Relaxed structures from a DFT study of the reaction SiF4(g) → SiF3* + F* (dissociative adsorption; SiF3 goes to the C atom and F to the Si atom) at an atom of a step's edge and a top atom bonded to it (bare C and bare Si) on otherwise H-covered 4H-SiC(0001) with bilayer steps

They can include metastable forms and reference structures, such as a clean host or a free molecule. Learned potentials proposed many of the starting structures, and made any amorphous part.

A slab (C80F4H62Si81), relaxed in r2SCAN+rVV10 with the first 96 atoms held:
227
Lattice="12.2996 0 0 0 21.3035 0 0 0 25" pbc="T T F"
H 0 1.775 6
H 3.075 1.775 6
H 6.15 1.775 6
H 9.225 1.775 6
H 1.537 4.438 6
H 4.612 4.438 6
H 7.687 4.438 6
H 10.762 4.438 6
H 0 7.101 6
H 3.075 7.101 6
H 6.15 7.101 6
H 9.225 7.101 6
H 1.537 9.764 6
H 4.612 9.764 6
H 7.687 9.764 6
H 10.762 9.764 6
H 0 12.427 6
H 3.075 12.427 6
H 6.15 12.427 6
H 9.225 12.427 6
H 1.537 15.09 6
H 4.612 15.09 6
H 7.687 15.09 6
H 10.762 15.09 6
H 0 17.753 6
H 3.075 17.753 6
H 6.15 17.753 6
H 9.225 17.753 6
H 1.537 20.416 6
H 4.612 20.416 6
H 7.687 20.416 6
H 10.762 20.416 6
C 0 1.775 7.08
C 3.075 1.775 7.08
C 6.15 1.775 7.08
C 9.225 1.775 7.08
C 1.537 4.438 7.08
C 4.612 4.438 7.08
C 7.687 4.438 7.08
C 10.762 4.438 7.08
C 0 7.101 7.08
C 3.075 7.101 7.08
C 6.15 7.101 7.08
C 9.225 7.101 7.08
C 1.537 9.764 7.08
C 4.612 9.764 7.08
C 7.687 9.764 7.08
C 10.762 9.764 7.08
C 0 12.427 7.08
C 3.075 12.427 7.08
C 6.15 12.427 7.08
C 9.225 12.427 7.08
C 1.537 15.09 7.08
C 4.612 15.09 7.08
C 7.687 15.09 7.08
C 10.762 15.09 7.08
C 0 17.753 7.08
C 3.075 17.753 7.08
C 6.15 17.753 7.08
C 9.225 17.753 7.08
C 1.537 20.416 7.08
C 4.612 20.416 7.08
C 7.687 20.416 7.08
C 10.762 20.416 7.08
Si 0 0 7.707
Si 3.075 0 7.707
Si 6.15 0 7.707
Si 9.225 0 7.707
Si 1.537 2.663 7.707
Si 4.612 2.663 7.707
Si 7.687 2.663 7.707
Si 10.762 2.663 7.707
Si 0 5.326 7.707
Si 3.075 5.326 7.707
Si 6.15 5.326 7.707
Si 9.225 5.326 7.707
Si 1.537 7.989 7.707
Si 4.612 7.989 7.707
Si 7.687 7.989 7.707
Si 10.762 7.989 7.707
Si 0 10.652 7.707
Si 3.075 10.652 7.707
Si 6.15 10.652 7.707
Si 9.225 10.652 7.707
Si 1.537 13.315 7.707
Si 4.612 13.315 7.707
Si 7.687 13.315 7.707
Si 10.762 13.315 7.707
Si 0 15.978 7.707
Si 3.075 15.978 7.707
Si 6.15 15.978 7.707
Si 9.225 15.978 7.707
Si 1.537 18.641 7.707
Si 4.612 18.641 7.707
Si 7.687 18.641 7.707
Si 10.762 18.641 7.707
C 0 0.006 9.546
C 3.075 0.007 9.546
C 6.15 0.007 9.547
C 9.225 0.007 9.546
C 1.537 2.649 9.578
C 10.762 2.65 9.579
C 4.613 2.65 9.579
C 7.687 2.651 9.58
C 0 5.297 9.601
C 3.074 5.296 9.6
C 6.15 5.295 9.609
C 9.225 5.298 9.603
C 1.537 7.969 9.602
C 4.609 7.975 9.592
C 7.687 7.967 9.604
C 10.762 7.969 9.604
C 0 10.644 9.609
C 3.072 10.649 9.608
C 6.153 10.647 9.607
C 9.231 10.646 9.609
C 1.537 13.322 9.593
C 4.613 13.319 9.598
C 7.689 13.322 9.592
C 10.763 13.321 9.596
C 0 15.996 9.6
C 3.075 15.995 9.6
C 6.15 15.995 9.6
C 9.225 15.996 9.6
C 1.538 18.677 9.649
C 4.613 18.677 9.65
C 7.687 18.677 9.65
C 10.762 18.677 9.649
Si 0 1.756 10.172
Si 3.074 1.756 10.172
Si 6.15 1.757 10.173
Si 9.225 1.756 10.172
Si 1.538 4.4 10.23
Si 4.607 4.399 10.233
Si 7.691 4.4 10.234
Si 10.764 4.4 10.231
Si 0.003 7.068 10.234
Si 3.076 7.068 10.233
Si 6.138 7.068 10.211
Si 9.228 7.065 10.234
Si 1.542 9.747 10.247
Si 10.768 9.745 10.246
Si 7.693 9.752 10.212
Si 0.003 12.43 10.206
Si 3.075 12.428 10.22
Si 6.151 12.431 10.218
Si 9.224 12.435 10.206
Si 1.538 15.099 10.213
Si 4.613 15.098 10.215
Si 7.688 15.1 10.213
Si 10.763 15.102 10.213
Si 0 17.771 10.244
Si 3.075 17.77 10.244
Si 6.15 17.771 10.245
Si 9.225 17.772 10.244
Si 4.607 9.77 10.285
Si 1.538 20.496 10.257
Si 4.613 20.496 10.257
Si 7.687 20.496 10.257
Si 10.762 20.496 10.257
H -0.001 12.463 11.698
H 3.06 12.475 11.707
H 6.171 12.475 11.704
H 9.222 12.459 11.699
H 1.537 15.094 11.704
H 4.613 15.098 11.705
H 7.689 15.093 11.703
H 10.762 15.094 11.704
H 0 17.737 11.736
H 3.075 17.737 11.736
H 6.15 17.737 11.736
H 9.225 17.737 11.736
C -0.001 1.586 12.048
C 3.075 1.588 12.048
C 6.15 1.589 12.049
C 9.225 1.587 12.048
C 1.535 4.291 12.117
C 4.612 4.295 12.12
C 7.69 4.294 12.122
C 10.763 4.294 12.118
C 0 6.994 12.121
C 3.066 6.988 12.117
C 9.227 6.993 12.125
C 1.545 9.636 12.119
C 7.69 9.635 12.115
C 10.762 9.636 12.124
C 4.605 9.658 12.121
C 6.158 6.985 12.16
Si 1.538 0.519 12.346
Si 4.612 0.519 12.347
Si 7.687 0.519 12.347
Si 10.762 0.517 12.346
Si 6.088 8.804 12.422
H 1.555 10.651 12.54
H 7.638 10.658 12.507
H 10.763 10.651 12.545
Si 0.001 3.361 12.719
Si 3.072 3.363 12.72
Si 6.149 3.364 12.722
Si 9.228 3.36 12.721
Si 1.538 6.086 12.732
Si 4.588 6.085 12.74
Si 7.706 6.078 12.749
Si 10.77 6.086 12.735
Si 3.111 8.792 12.731
Si 0.012 8.772 12.752
Si 9.23 8.766 12.751
H 1.538 21.203 13.698
H 4.613 21.204 13.699
H 7.687 21.204 13.699
H 10.761 21.201 13.698
H 9.228 3.349 14.211
H 12.298 3.348 14.21
H 3.074 3.35 14.21
H 6.149 3.353 14.212
H 1.534 6.089 14.224
H 4.598 6.085 14.231
H 7.71 6.08 14.24
H 10.763 6.095 14.227
H 3.078 8.739 14.222
H 0.001 8.771 14.242
H 9.206 8.782 14.243
F 6.534 11.729 14.416
F 5.951 9.291 14.906
F 4.122 11.129 15.084
Si 5.627 10.797 15.275
F 5.998 10.972 16.778

A slab (C80F4H62Si81), relaxed in r2SCAN+rVV10 with the first 96 atoms held:
227
Lattice="12.2996 0 0 0 21.3035 0 0 0 25" pbc="T T F"
H 0 1.775 6
H 3.075 1.775 6
H 6.15 1.775 6
H 9.225 1.775 6
H 1.537 4.438 6
H 4.612 4.438 6
H 7.687 4.438 6
H 10.762 4.438 6
H 0 7.101 6
H 3.075 7.101 6
H 6.15 7.101 6
H 9.225 7.101 6
H 1.537 9.764 6
H 4.612 9.764 6
H 7.687 9.764 6
H 10.762 9.764 6
H 0 12.427 6
H 3.075 12.427 6
H 6.15 12.427 6
H 9.225 12.427 6
H 1.537 15.09 6
H 4.612 15.09 6
H 7.687 15.09 6
H 10.762 15.09 6
H 0 17.753 6
H 3.075 17.753 6
H 6.15 17.753 6
H 9.225 17.753 6
H 1.537 20.416 6
H 4.612 20.416 6
H 7.687 20.416 6
H 10.762 20.416 6
C 0 1.775 7.08
C 3.075 1.775 7.08
C 6.15 1.775 7.08
C 9.225 1.775 7.08
C 1.537 4.438 7.08
C 4.612 4.438 7.08
C 7.687 4.438 7.08
C 10.762 4.438 7.08
C 0 7.101 7.08
C 3.075 7.101 7.08
C 6.15 7.101 7.08
C 9.225 7.101 7.08
C 1.537 9.764 7.08
C 4.612 9.764 7.08
C 7.687 9.764 7.08
C 10.762 9.764 7.08
C 0 12.427 7.08
C 3.075 12.427 7.08
C 6.15 12.427 7.08
C 9.225 12.427 7.08
C 1.537 15.09 7.08
C 4.612 15.09 7.08
C 7.687 15.09 7.08
C 10.762 15.09 7.08
C 0 17.753 7.08
C 3.075 17.753 7.08
C 6.15 17.753 7.08
C 9.225 17.753 7.08
C 1.537 20.416 7.08
C 4.612 20.416 7.08
C 7.687 20.416 7.08
C 10.762 20.416 7.08
Si 0 0 7.707
Si 3.075 0 7.707
Si 6.15 0 7.707
Si 9.225 0 7.707
Si 1.537 2.663 7.707
Si 4.612 2.663 7.707
Si 7.687 2.663 7.707
Si 10.762 2.663 7.707
Si 0 5.326 7.707
Si 3.075 5.326 7.707
Si 6.15 5.326 7.707
Si 9.225 5.326 7.707
Si 1.537 7.989 7.707
Si 4.612 7.989 7.707
Si 7.687 7.989 7.707
Si 10.762 7.989 7.707
Si 0 10.652 7.707
Si 3.075 10.652 7.707
Si 6.15 10.652 7.707
Si 9.225 10.652 7.707
Si 1.537 13.315 7.707
Si 4.612 13.315 7.707
Si 7.687 13.315 7.707
Si 10.762 13.315 7.707
Si 0 15.978 7.707
Si 3.075 15.978 7.707
Si 6.15 15.978 7.707
Si 9.225 15.978 7.707
Si 1.537 18.641 7.707
Si 4.612 18.641 7.707
Si 7.687 18.641 7.707
Si 10.762 18.641 7.707
C 0 0.006 9.546
C 3.075 0.007 9.546
C 6.15 0.007 9.547
C 9.224 0.007 9.546
C 1.537 2.649 9.578
C 4.613 2.65 9.579
C 10.762 2.65 9.579
C 7.687 2.651 9.58
C 0 5.297 9.601
C 3.074 5.296 9.6
C 6.15 5.295 9.607
C 9.225 5.298 9.603
C 1.537 7.969 9.602
C 4.608 7.975 9.591
C 7.687 7.968 9.605
C 10.762 7.969 9.604
C 0.001 10.644 9.609
C 3.073 10.648 9.608
C 6.154 10.647 9.608
C 9.232 10.647 9.609
C 1.538 13.322 9.593
C 4.613 13.319 9.598
C 7.689 13.322 9.593
C 10.763 13.321 9.595
C 0 15.996 9.6
C 3.075 15.995 9.6
C 6.15 15.995 9.6
C 9.225 15.996 9.6
C 1.538 18.677 9.649
C 4.613 18.677 9.65
C 7.687 18.678 9.65
C 10.762 18.677 9.649
Si 0 1.756 10.172
Si 3.074 1.756 10.172
Si 6.149 1.757 10.173
Si 9.225 1.756 10.172
Si 1.537 4.401 10.23
Si 4.606 4.399 10.231
Si 7.69 4.4 10.232
Si 10.764 4.401 10.231
Si 0.003 7.067 10.234
Si 3.076 7.07 10.234
Si 6.137 7.068 10.21
Si 9.228 7.066 10.232
Si 1.543 9.747 10.247
Si 10.769 9.746 10.244
Si 7.692 9.753 10.214
Si 0.003 12.43 10.206
Si 3.075 12.428 10.22
Si 6.151 12.431 10.218
Si 9.225 12.435 10.205
Si 1.538 15.099 10.213
Si 4.613 15.098 10.215
Si 7.688 15.1 10.213
Si 10.763 15.102 10.213
Si 0 17.771 10.244
Si 3.075 17.77 10.244
Si 6.15 17.771 10.244
Si 9.225 17.772 10.244
Si 4.609 9.769 10.287
Si 1.538 20.496 10.256
Si 4.612 20.496 10.257
Si 7.687 20.496 10.257
Si 10.762 20.496 10.256
H -0.001 12.463 11.697
H 3.059 12.476 11.707
H 6.172 12.476 11.705
H 9.223 12.46 11.698
H 1.536 15.094 11.703
H 4.613 15.099 11.705
H 7.689 15.093 11.703
H 10.762 15.094 11.704
H 0 17.737 11.736
H 3.075 17.737 11.736
H 6.15 17.737 11.736
H 9.225 17.737 11.736
C -0.001 1.586 12.048
C 3.075 1.588 12.048
C 6.15 1.59 12.049
C 9.225 1.587 12.049
C 1.534 4.29 12.117
C 4.612 4.295 12.118
C 7.689 4.294 12.121
C 10.762 4.294 12.119
C -0.001 6.993 12.121
C 3.064 6.989 12.119
C 9.226 6.994 12.123
C 1.545 9.635 12.12
C 4.604 9.649 12.12
C 7.691 9.637 12.121
C 10.764 9.636 12.121
C 6.157 6.986 12.153
Si 1.537 0.518 12.346
Si 4.612 0.519 12.347
Si 7.687 0.519 12.347
Si 10.762 0.517 12.346
Si 6.088 8.807 12.429
H 1.554 10.651 12.54
H 7.636 10.659 12.517
H 10.766 10.651 12.543
Si 0 3.361 12.719
Si 3.072 3.363 12.719
Si 6.148 3.364 12.721
Si 9.228 3.361 12.721
Si 1.537 6.086 12.733
Si 4.587 6.085 12.734
Si 7.703 6.08 12.737
Si 10.769 6.086 12.735
Si 3.113 8.794 12.736
Si 9.233 8.768 12.749
Si 0.012 8.772 12.751
H 1.538 21.202 13.698
H 4.613 21.204 13.699
H 7.687 21.204 13.699
H 10.761 21.2 13.698
H 12.297 3.348 14.21
H 3.074 3.35 14.209
H 6.149 3.358 14.212
H 9.223 3.353 14.212
H 1.532 6.087 14.225
H 4.595 6.081 14.224
H 7.71 6.079 14.232
H 10.757 6.097 14.227
H 3.082 8.754 14.229
H 9.222 8.781 14.239
H 12.297 8.771 14.242
F 6.304 8.516 15.007
Si 6.617 7.878 16.415
F 5.98 6.464 16.504
F 8.159 7.793 16.603
F 6.002 8.808 17.502
